Relaxed structures from a DFT study of a vacancy of Si in SiC (P63mc)

They can include metastable forms and reference structures, such as a clean host or a free molecule. Learned potentials proposed many of the starting structures, and made any amorphous part.

A periodic cell (C200Si199, charge -1, net moment 3 μB), relaxed in DD-r2SCAN (15.1% exact exchange):
399
Lattice="15.3472 0 0 -7.6736 13.291 0 0 0 20.0951" pbc="T T T"
Si 0.004 0.003 0.005
Si 3.069 0.011 0.01
Si 6.133 0.003 0.005
Si 9.206 0.002 0.002
Si 12.279 0.001 0.002
Si -1.531 2.66 0.003
Si 1.543 2.653 0.01
Si 4.594 2.653 0.01
Si 7.668 2.66 0.004
Si 10.742 2.659 0.001
Si -3.069 5.316 0
Si 0.001 5.312 0.003
Si 3.069 5.311 0.005
Si 6.137 5.312 0.004
Si 9.207 5.316 0
Si -4.605 7.976 0
Si -1.536 7.975 0.001
Si 1.534 7.973 0.002
Si 4.604 7.973 0.002
Si 7.674 7.975 0.001
Si -6.136 10.637 0.003
Si -3.073 10.637 0.003
Si -0.002 10.634 0.002
Si 3.069 10.633 0.001
Si 6.14 10.634 0.002
C 1.405 2.733 1.835
C 4.733 2.733 1.835
C -4.605 13.143 1.835
C 9.209 -0.001 1.885
C 12.276 -0.001 1.885
C 7.683 2.655 1.886
C 10.742 2.658 1.884
C 13.802 2.655 1.886
C -3.07 5.317 1.884
C -0.002 5.327 1.886
C 3.069 5.323 1.886
C 6.14 5.327 1.886
C 9.207 5.317 1.884
C -4.605 7.975 1.884
C -1.535 7.975 1.884
C 1.535 7.977 1.885
C 4.603 7.977 1.885
C 7.673 7.975 1.884
C -3.062 10.627 1.886
C 0.002 10.633 1.885
C 3.069 10.633 1.885
C 6.136 10.633 1.885
C 9.2 10.626 1.886
C -1.53 13.288 1.886
C 7.668 13.288 1.886
Si 0.013 1.766 2.517
Si 6.125 1.766 2.517
Si 9.209 1.773 2.512
Si 12.276 1.772 2.512
Si -1.53 4.428 2.51
Si 1.546 4.422 2.517
Si 4.591 4.422 2.517
Si 7.668 4.428 2.51
Si 10.742 4.43 2.511
Si -3.07 7.089 2.511
Si -0.001 7.09 2.512
Si 3.069 7.087 2.512
Si 6.139 7.09 2.512
Si 9.207 7.089 2.511
Si -1.535 9.746 2.512
Si 1.534 9.747 2.512
Si 4.604 9.747 2.512
Si 7.672 9.746 2.512
Si -4.605 9.753 2.51
Si -6.138 12.42 2.517
Si -3.071 12.42 2.517
Si -0.002 12.406 2.512
Si 3.069 12.405 2.512
Si 6.14 12.406 2.512
C -0.007 1.77 4.405
C 6.145 1.771 4.405
C 9.21 1.772 4.404
C 12.275 1.772 4.404
C -1.535 4.431 4.403
C 1.533 4.437 4.405
C 4.605 4.437 4.405
C 7.673 4.431 4.403
C 10.742 4.431 4.402
C -3.07 7.089 4.402
C -0.001 7.091 4.404
C 3.069 7.09 4.404
C 6.139 7.091 4.404
C 9.208 7.089 4.402
C -4.605 9.747 4.403
C -1.534 9.746 4.404
C 1.535 9.747 4.403
C 4.603 9.747 4.403
C 7.671 9.746 4.404
C -6.144 12.401 4.405
C -3.065 12.401 4.405
C 0 12.405 4.404
C 3.069 12.405 4.403
C 6.137 12.405 4.404
C 3.069 1.773 4.559
Si 0.002 0.002 5.022
Si 3.069 0 5.003
Si 6.136 0.002 5.022
Si 9.207 0 5.022
Si 12.278 0 5.022
Si -1.534 2.657 5.021
Si 1.534 2.659 5.003
Si 4.604 2.659 5.003
Si 7.672 2.657 5.021
Si 10.742 2.658 5.022
Si -3.069 5.316 5.021
Si 0.001 5.317 5.021
Si 3.069 5.314 5.022
Si 6.136 5.317 5.021
Si 9.207 5.316 5.021
Si -4.605 7.976 5.021
Si -1.535 7.975 5.022
Si 1.534 7.974 5.022
Si 4.603 7.974 5.022
Si 7.672 7.975 5.022
Si -6.14 10.635 5.021
Si -3.069 10.635 5.021
Si -0.001 10.634 5.022
Si 3.069 10.633 5.022
Si 6.139 10.634 5.022
C -0.001 0 6.909
C 6.139 0 6.909
C 9.208 0 6.908
C 12.277 0 6.909
C 1.526 2.663 6.911
C 4.612 2.663 6.911
C 7.675 2.659 6.908
C 10.742 2.659 6.908
C 13.81 2.659 6.909
C -3.07 5.317 6.908
C -0.002 5.318 6.908
C 3.069 5.318 6.909
C 6.14 5.318 6.909
C 9.208 5.317 6.908
C -4.605 7.975 6.908
C -1.536 7.975 6.908
C 1.534 7.975 6.908
C 4.604 7.975 6.908
C 7.673 7.975 6.908
C -3.07 10.631 6.908
C 0 10.633 6.908
C 3.069 10.633 6.908
C 6.138 10.633 6.909
C 9.207 10.631 6.909
C -4.605 13.282 6.911
Si 1.537 0.888 7.529
Si 4.6 0.888 7.529
Si 7.672 0.887 7.534
Si 10.742 0.887 7.535
Si 13.813 0.887 7.534
Si -0.001 3.545 7.536
Si 3.069 3.541 7.529
Si 6.139 3.545 7.536
Si 9.208 3.544 7.535
Si 12.277 3.544 7.535
Si -1.535 6.203 7.535
Si 1.534 6.201 7.534
Si 4.604 6.201 7.534
Si 7.673 6.203 7.535
Si 10.742 6.203 7.534
Si -3.07 8.861 7.535
Si -0.001 8.861 7.535
Si 3.069 8.861 7.535
Si 6.138 8.861 7.535
Si 9.208 8.861 7.535
Si -4.605 11.519 7.536
Si -1.537 11.52 7.534
Si 1.534 11.52 7.535
Si 4.604 11.52 7.535
Si 7.674 11.52 7.534
C 1.534 0.886 9.425
C 4.604 0.886 9.425
C 7.673 0.887 9.427
C 10.742 0.887 9.427
C 13.812 0.887 9.427
C -0.003 3.546 9.429
C 3.069 3.545 9.425
C 6.141 3.546 9.429
C 9.208 3.545 9.427
C 12.277 3.545 9.427
C -1.536 6.203 9.427
C 1.534 6.203 9.427
C 4.604 6.203 9.427
C 7.674 6.203 9.427
C 10.742 6.203 9.426
C -3.07 8.86 9.427
C -0.001 8.861 9.427
C 3.069 8.861 9.427
C 6.138 8.861 9.427
C 9.208 8.86 9.427
C -4.605 11.517 9.429
C -1.535 11.519 9.427
C 1.534 11.519 9.427
C 4.603 11.519 9.427
C 7.673 11.519 9.427
Si 0.001 0.001 10.045
Si 3.069 0 10.044
Si 6.137 0.001 10.045
Si 9.207 0.001 10.046
Si 12.278 0.001 10.046
Si -1.535 2.659 10.047
Si 1.534 2.659 10.044
Si 4.603 2.659 10.044
Si 7.673 2.659 10.047
Si 10.742 2.659 10.046
Si -3.07 5.317 10.046
Si -0.001 5.317 10.047
Si 3.069 5.315 10.045
Si 6.139 5.317 10.047
Si 9.208 5.317 10.046
Si -4.605 7.975 10.046
Si -1.536 7.975 10.046
Si 1.534 7.975 10.046
Si 4.604 7.975 10.046
Si 7.673 7.975 10.046
Si -6.139 10.633 10.047
Si -3.07 10.633 10.047
Si -0.001 10.633 10.046
Si 3.069 10.633 10.047
Si 6.139 10.633 10.046
C -0.001 0 11.93
C 3.069 0 11.93
C 6.138 0 11.93
C 9.208 0 11.931
C 12.277 0 11.931
C -1.536 2.658 11.931
C 1.534 2.659 11.93
C 4.604 2.659 11.93
C 7.674 2.658 11.932
C 10.742 2.658 11.931
C -3.07 5.317 11.931
C -0.001 5.317 11.931
C 3.069 5.317 11.93
C 6.138 5.317 11.932
C 9.208 5.317 11.931
C -4.605 7.975 11.931
C -1.535 7.975 11.931
C 1.534 7.975 11.931
C 4.603 7.975 11.931
C 7.673 7.975 11.931
C -6.14 10.633 11.932
C -3.07 10.633 11.931
C 0 10.633 11.931
C 3.069 10.633 11.931
C 6.138 10.633 11.931
Si 0 1.773 12.559
Si 3.069 1.773 12.558
Si 6.138 1.773 12.559
Si 9.208 1.772 12.56
Si 12.277 1.772 12.56
Si -1.535 4.431 12.56
Si 1.534 4.43 12.559
Si 4.603 4.43 12.559
Si 7.673 4.431 12.56
Si 10.742 4.431 12.56
Si -3.07 7.089 12.56
Si 0 7.089 12.56
Si 3.069 7.089 12.56
Si 6.138 7.089 12.56
Si 9.208 7.089 12.56
Si -4.605 9.747 12.56
Si -1.535 9.747 12.56
Si 1.534 9.747 12.56
Si 4.604 9.747 12.56
Si 7.673 9.747 12.56
Si -6.139 12.406 12.559
Si -3.07 12.406 12.559
Si -0.001 12.406 12.56
Si 3.069 12.405 12.56
Si 6.139 12.406 12.56
C -0.001 1.772 14.448
C 3.069 1.773 14.447
C 6.138 1.772 14.448
C 9.208 1.772 14.449
C 12.277 1.772 14.449
C -1.535 4.431 14.449
C 1.534 4.431 14.448
C 4.603 4.431 14.448
C 7.673 4.431 14.449
C 10.742 4.431 14.45
C -3.07 7.089 14.45
C 0 7.09 14.449
C 3.069 7.089 14.449
C 6.138 7.09 14.449
C 9.208 7.089 14.45
C -4.605 9.747 14.449
C -1.535 9.747 14.449
C 1.534 9.747 14.45
C 7.672 9.747 14.449
C -6.14 12.405 14.448
C -3.07 12.405 14.448
C 0 12.405 14.449
C 6.138 12.405 14.449
C 4.603 9.747 14.45
C 3.069 12.405 14.45
Si 0 0.001 15.072
Si 3.069 0.001 15.072
Si 6.138 0.001 15.072
Si 9.208 0 15.072
Si 12.277 0 15.072
Si -1.535 2.658 15.071
Si 1.535 2.658 15.071
Si 4.603 2.658 15.072
Si 7.673 2.658 15.071
Si 10.742 2.658 15.072
Si -3.07 5.317 15.072
Si 0 5.317 15.071
Si 3.069 5.316 15.072
Si 6.138 5.317 15.071
Si 9.207 5.317 15.072
Si -4.605 7.975 15.072
Si -1.535 7.975 15.072
Si 1.534 7.975 15.072
Si 4.603 7.975 15.072
Si 7.673 7.975 15.072
Si -6.14 10.634 15.071
Si -3.069 10.634 15.071
Si -0.001 10.633 15.072
Si 3.069 10.633 15.072
Si 6.138 10.633 15.072
C -0.001 0 16.954
C 3.069 0 16.952
C 6.138 0 16.954
C 9.208 0 16.955
C 12.277 0 16.955
C 1.534 2.659 16.951
C 4.604 2.659 16.952
C 7.674 2.658 16.952
C 10.742 2.658 16.955
C 13.811 2.658 16.952
C -3.07 5.317 16.954
C 0 5.318 16.952
C 3.069 5.317 16.953
C 6.138 5.318 16.952
C 9.208 5.317 16.954
C -4.605 7.975 16.954
C -1.535 7.975 16.955
C 1.534 7.975 16.955
C 4.604 7.975 16.955
C 7.673 7.975 16.955
C -3.069 10.633 16.952
C -0.001 10.633 16.955
C 3.069 10.633 16.955
C 6.138 10.633 16.955
C 9.206 10.633 16.952
Si 1.535 0.887 17.587
Si 4.603 0.887 17.587
Si 7.672 0.887 17.586
Si 10.742 0.886 17.585
Si 13.813 0.887 17.586
Si -0.001 3.545 17.583
Si 3.069 3.544 17.587
Si 6.139 3.545 17.583
Si 9.207 3.544 17.585
Si 12.278 3.544 17.585
Si -1.534 6.202 17.585
Si 1.535 6.202 17.586
Si 4.603 6.202 17.586
Si 7.672 6.202 17.585
Si 10.742 6.203 17.585
Si -3.07 8.862 17.585
Si -0.001 8.861 17.585
Si 3.069 8.861 17.585
Si 6.138 8.861 17.585
Si 9.208 8.862 17.585
Si -4.605 11.518 17.583
Si -1.536 11.52 17.586
Si 1.534 11.52 17.585
Si 4.604 11.519 17.586
Si 7.674 11.52 17.586
C 1.534 0.886 19.469
C 4.604 0.886 19.469
C 7.672 0.886 19.474
C 10.742 0.886 19.474
C 13.813 0.886 19.474
C -0.003 3.546 19.462
C 3.069 3.545 19.469
C 6.141 3.546 19.462
C 9.208 3.544 19.473
C 12.277 3.544 19.473
C -1.535 6.203 19.473
C 1.535 6.202 19.474
C 4.603 6.202 19.474
C 7.673 6.203 19.473
C 10.742 6.203 19.474
C -3.07 8.861 19.473
C 0 8.861 19.474
C 3.069 8.861 19.474
C 6.138 8.861 19.474
C 9.207 8.861 19.473
C -4.605 11.516 19.462
C -1.535 11.52 19.474
C 1.534 11.519 19.474
C 4.604 11.519 19.474
C 7.673 11.52 19.474

A periodic cell (C200Si199, charge -2, net moment 2 μB), relaxed in DD-r2SCAN (15.1% exact exchange):
399
Lattice="15.3472 0 0 -7.6736 13.291 0 0 0 20.0951" pbc="T T T"
Si 9.208 0.001 -0.001
Si 7.673 2.66 -0.001
Si 10.742 2.66 -0.001
Si -3.071 5.317 0.001
Si 6.139 5.317 0.001
Si 9.208 5.317 0
Si -4.605 7.975 0
Si -1.536 7.975 -0.001
Si 4.605 7.975 -0.001
Si 7.673 7.975 0
Si -6.139 10.632 0.001
Si -3.071 10.633 -0.001
Si -0.001 10.633 -0.001
Si 3.069 10.633 -0.001
Si 6.139 10.633 -0.001
C -0.001 0 1.88
C 3.069 -0.001 1.88
C 6.139 0 1.881
C 9.208 0 1.883
C 12.276 0 1.881
C -1.536 2.659 1.88
C 1.534 2.659 1.878
C 4.605 2.659 1.88
C 7.674 2.659 1.883
C 10.741 2.659 1.883
C -3.071 5.317 1.884
C -0.001 5.318 1.88
C 3.07 5.318 1.88
C 6.139 5.317 1.884
C 9.208 5.317 1.884
C -4.605 7.975 1.884
C -1.536 7.976 1.883
C 1.534 7.976 1.881
C 4.604 7.976 1.883
C 7.673 7.975 1.884
C -6.139 10.632 1.884
C -3.07 10.632 1.883
C -0.001 10.633 1.883
C 3.069 10.633 1.883
C 6.138 10.632 1.883
Si 0 1.773 2.51
Si 3.068 1.773 2.51
Si 6.139 1.772 2.511
Si 9.208 1.773 2.514
Si 12.277 1.772 2.511
Si -1.535 4.431 2.513
Si 1.534 4.43 2.51
Si 4.603 4.431 2.513
Si 7.673 4.431 2.515
Si 10.743 4.431 2.515
Si -3.07 7.089 2.515
Si 0 7.089 2.511
Si 3.069 7.089 2.511
Si 6.138 7.089 2.515
Si 9.208 7.089 2.515
Si -4.605 9.748 2.515
Si -1.535 9.747 2.514
Si 1.534 9.747 2.513
Si 4.604 9.747 2.514
Si 7.673 9.748 2.515
Si -6.139 12.406 2.513
Si -3.07 12.405 2.511
Si -0.001 12.405 2.513
Si 3.069 12.405 2.513
Si 6.138 12.405 2.511
C -0.001 1.772 4.393
C 3.069 1.772 4.393
C 6.141 1.771 4.396
C 9.208 1.772 4.402
C 12.275 1.771 4.396
C -1.535 4.431 4.398
C 1.534 4.431 4.393
C 4.603 4.431 4.398
C 7.673 4.431 4.403
C 10.743 4.431 4.403
C -3.07 7.089 4.403
C 0 7.092 4.396
C 3.069 7.092 4.396
C 6.138 7.089 4.403
C 9.208 7.089 4.404
C -4.605 9.747 4.403
C -1.535 9.747 4.402
C 1.534 9.748 4.401
C 4.604 9.747 4.402
C 7.673 9.747 4.403
C -6.139 12.406 4.398
C -3.067 12.404 4.396
C 0 12.405 4.401
C 3.068 12.405 4.401
C 6.136 12.404 4.396
Si 3.072 0.002 5.023
Si 6.138 0.001 5.025
Si 9.208 0 5.026
Si 12.278 0.001 5.025
Si 15.344 0.002 5.023
Si 1.534 2.659 5.024
Si 4.603 2.655 5.023
Si 7.672 2.657 5.027
Si 10.744 2.657 5.027
Si 13.812 2.655 5.022
Si -3.067 5.315 5.029
Si 0.003 5.318 5.022
Si 3.066 5.318 5.023
Si 6.135 5.315 5.029
Si 9.208 5.316 5.028
Si -4.604 7.975 5.028
Si -1.534 7.974 5.027
Si 1.534 7.975 5.025
Si 4.602 7.974 5.027
Si 7.672 7.975 5.028
Si -6.139 10.637 5.029
Si -3.07 10.635 5.027
Si 0 10.633 5.026
Si 3.069 10.633 5.026
Si 6.138 10.635 5.027
C 3.075 0.002 6.891
C 6.14 0 6.906
C 9.208 0 6.907
C 12.276 0 6.906
C 15.34 0.002 6.891
C 1.534 2.659 6.899
C 4.606 2.652 6.891
C 7.672 2.658 6.908
C 10.743 2.658 6.908
C 13.81 2.652 6.891
C -3.067 5.315 6.91
C 0.004 5.322 6.891
C 3.064 5.322 6.891
C 6.135 5.315 6.91
C 9.208 5.317 6.909
C -4.604 7.975 6.909
C -1.535 7.975 6.908
C 1.534 7.977 6.906
C 4.603 7.975 6.908
C 7.673 7.975 6.909
C -6.139 10.637 6.91
C -3.07 10.634 6.908
C 0 10.633 6.907
C 3.069 10.633 6.907
C 6.138 10.634 6.908
Si 1.534 0.89 7.542
Si 4.598 0.89 7.536
Si 7.672 0.886 7.538
Si 10.744 0.886 7.538
Si 13.817 0.89 7.536
Si 0.003 3.543 7.542
Si 3.066 3.543 7.543
Si 6.128 3.539 7.544
Si 9.208 3.542 7.539
Si 12.287 3.539 7.544
Si -1.525 6.197 7.544
Si 1.534 6.196 7.536
Si 4.594 6.197 7.544
Si 7.67 6.201 7.54
Si 10.746 6.201 7.54
Si -3.068 8.862 7.539
Si 0 8.86 7.538
Si 3.068 8.86 7.538
Si 6.136 8.862 7.539
Si 9.208 8.865 7.54
Si -4.605 11.531 7.544
Si -1.536 11.521 7.538
Si 1.534 11.519 7.538
Si 4.604 11.521 7.538
Si 7.673 11.531 7.544
C 1.534 0.722 9.351
C 4.609 0.883 9.423
C 7.675 0.884 9.427
C 10.74 0.884 9.427
C 13.806 0.883 9.423
C 6.148 3.538 9.43
C 9.208 3.544 9.427
C 12.267 3.538 9.43
C -0.143 3.627 9.351
C 3.211 3.627 9.351
C -1.534 6.215 9.43
C 1.534 6.21 9.423
C 4.602 6.215 9.43
C 7.672 6.202 9.428
C 10.744 6.202 9.428
C -3.069 8.862 9.427
C 0 8.864 9.427
C 3.068 8.864 9.427
C 6.137 8.862 9.427
C 9.208 8.863 9.428
C -4.594 11.514 9.43
C -1.532 11.519 9.427
C 1.534 11.519 9.427
C 4.601 11.519 9.427
C 7.662 11.514 9.43
Si 6.134 0.003 10.047
Si 9.208 0.001 10.048
Si 12.281 0.003 10.047
Si 7.672 2.658 10.049
Si 10.743 2.658 10.049
Si -3.061 5.311 10.046
Si 6.129 5.311 10.046
Si 9.208 5.316 10.047
Si -4.604 7.976 10.047
Si -1.534 7.975 10.049
Si 1.534 7.97 10.047
Si 4.603 7.975 10.049
Si 7.672 7.976 10.047
Si -6.139 10.644 10.046
Si -3.07 10.634 10.049
Si -0.001 10.633 10.048
Si 3.069 10.633 10.048
Si 6.138 10.634 10.049
Si 0.008 0.025 10.053
Si 3.06 0.025 10.053
Si -1.509 2.654 10.053
Si 4.578 2.654 10.053
Si 0.016 5.297 10.053
Si 3.052 5.297 10.053
C -0.002 0.004 11.936
C 3.07 0.004 11.936
C 6.139 0 11.933
C 9.208 0 11.933
C 12.277 0 11.933
C -1.533 2.656 11.936
C 4.602 2.656 11.936
C 7.674 2.656 11.934
C 10.742 2.656 11.934
C -3.068 5.316 11.933
C 0.003 5.316 11.936
C 3.066 5.316 11.936
C 6.136 5.316 11.933
C 9.208 5.316 11.932
C -4.604 7.975 11.932
C -1.534 7.977 11.934
C 1.534 7.975 11.933
C 4.602 7.977 11.934
C 7.672 7.975 11.932
C -6.139 10.635 11.933
C -3.068 10.634 11.934
C 0 10.634 11.933
C 3.068 10.634 11.933
C 6.136 10.634 11.934
C 1.534 2.659 12.096
Si 0.045 1.799 12.55
Si 3.023 1.799 12.55
Si 6.127 1.777 12.557
Si 9.208 1.773 12.559
Si 12.289 1.776 12.557
Si -1.523 4.424 12.554
Si 1.534 4.378 12.55
Si 4.591 4.424 12.554
Si 7.669 4.43 12.556
Si 10.746 4.43 12.556
Si -3.067 7.086 12.556
Si 0.002 7.077 12.557
Si 3.067 7.077 12.557
Si 6.135 7.086 12.556
Si 9.208 7.089 12.557
Si -1.536 9.747 12.559
Si 1.534 9.744 12.558
Si 4.604 9.747 12.559
Si -4.606 9.751 12.556
Si 7.674 9.751 12.556
Si -6.139 12.42 12.554
Si -3.079 12.413 12.557
Si -0.003 12.407 12.558
Si 3.071 12.407 12.558
Si 6.148 12.413 12.557
C 9.208 7.089 14.45
C -0.025 1.758 14.472
C 3.094 1.758 14.472
C 6.143 1.772 14.452
C 9.208 1.772 14.452
C 12.273 1.772 14.452
C -1.533 4.429 14.454
C 4.601 4.429 14.454
C 7.673 4.431 14.45
C 10.743 4.431 14.45
C 1.534 4.459 14.472
C -3.07 7.089 14.45
C -0.002 7.093 14.452
C 3.071 7.093 14.452
C 6.138 7.089 14.45
C -4.605 9.747 14.45
C -1.535 9.747 14.452
C 1.534 9.748 14.451
C 4.603 9.747 14.452
C 7.673 9.747 14.45
C -6.139 12.408 14.454
C -3.067 12.402 14.452
C 0 12.405 14.451
C 3.068 12.405 14.451
C 6.135 12.402 14.452
Si 1.534 2.659 15.023
Si -0.005 0.006 15.072
Si 3.073 0.006 15.072
Si 6.136 0.001 15.067
Si 9.208 0 15.068
Si 12.279 0.001 15.067
Si -1.532 2.652 15.072
Si 4.601 2.652 15.072
Si 7.672 2.657 15.068
Si 10.744 2.657 15.068
Si -3.064 5.314 15.067
Si 0.007 5.318 15.072
Si 3.061 5.318 15.072
Si 6.133 5.314 15.067
Si 9.208 5.316 15.067
Si -4.604 7.976 15.067
Si -1.534 7.974 15.068
Si 1.534 7.973 15.067
Si 4.602 7.974 15.068
Si 7.672 7.976 15.067
Si -6.139 10.64 15.067
Si -3.07 10.635 15.068
Si -0.001 10.633 15.068
Si 3.069 10.633 15.068
Si 6.138 10.635 15.068
C 1.534 2.659 16.944
C 6.138 0 16.956
C 9.208 0 16.956
C 12.277 0 16.956
C 4.608 2.661 16.962
C 7.674 2.659 16.956
C 10.742 2.659 16.956
C 13.807 2.661 16.962
C -3.071 5.318 16.956
C -0.005 5.319 16.962
C 3.073 5.32 16.962
C 6.14 5.318 16.956
C 9.208 5.317 16.955
C -4.605 7.975 16.955
C -1.536 7.975 16.956
C 1.534 7.975 16.956
C 4.605 7.975 16.956
C 7.673 7.975 16.955
C -6.139 10.632 16.956
C -3.07 10.632 16.956
C -0.001 10.633 16.956
C 3.069 10.633 16.956
C 6.139 10.632 16.956
C -4.605 13.286 16.962
C 7.673 13.286 16.962
Si 1.534 0.891 17.576
Si 4.601 0.888 17.582
Si 7.672 0.887 17.581
Si 10.743 0.887 17.581
Si 13.814 0.888 17.582
Si 0.003 3.542 17.576
Si 3.065 3.542 17.576
Si 6.137 3.546 17.584
Si 9.208 3.545 17.582
Si 12.278 3.546 17.584
Si -1.536 6.202 17.584
Si 1.534 6.2 17.582
Si 4.604 6.202 17.584
Si 7.673 6.203 17.581
Si 10.743 6.203 17.581
Si -3.07 8.861 17.582
Si -0.001 8.86 17.581
Si 3.069 8.86 17.581
Si 6.138 8.861 17.582
Si 9.208 8.862 17.581
Si -4.606 11.52 17.584
Si -1.536 11.52 17.581
Si 1.534 11.519 17.582
Si 4.605 11.52 17.581
Si 7.674 11.52 17.584
C 1.534 0.886 19.472
C 4.604 0.886 19.474
C 7.673 0.887 19.473
C 10.742 0.887 19.473
C 13.811 0.886 19.474
C -0.001 3.545 19.472
C 3.069 3.545 19.472
C 6.14 3.546 19.476
C 9.208 3.546 19.474
C 12.275 3.546 19.476
C -1.537 6.204 19.476
C 1.534 6.204 19.474
C 4.606 6.204 19.476
C 7.674 6.203 19.474
C 10.742 6.203 19.474
C -3.071 8.861 19.474
C -0.001 8.861 19.473
C 3.069 8.861 19.473
C 6.139 8.861 19.474
C 9.208 8.86 19.474
C -4.605 11.517 19.476
C -1.536 11.519 19.473
C 1.534 11.519 19.474
C 4.604 11.519 19.473
C 7.673 11.517 19.476
Si 0.001 0.001 20.092
Si 3.068 0.001 20.092
Si 6.138 0.001 20.093
Si 12.278 0.001 20.093
Si -1.535 2.659 20.092
Si 1.534 2.659 20.091
Si 4.603 2.659 20.092
Si -0.001 5.316 20.092
Si 3.069 5.316 20.092
Si 1.534 7.974 20.093
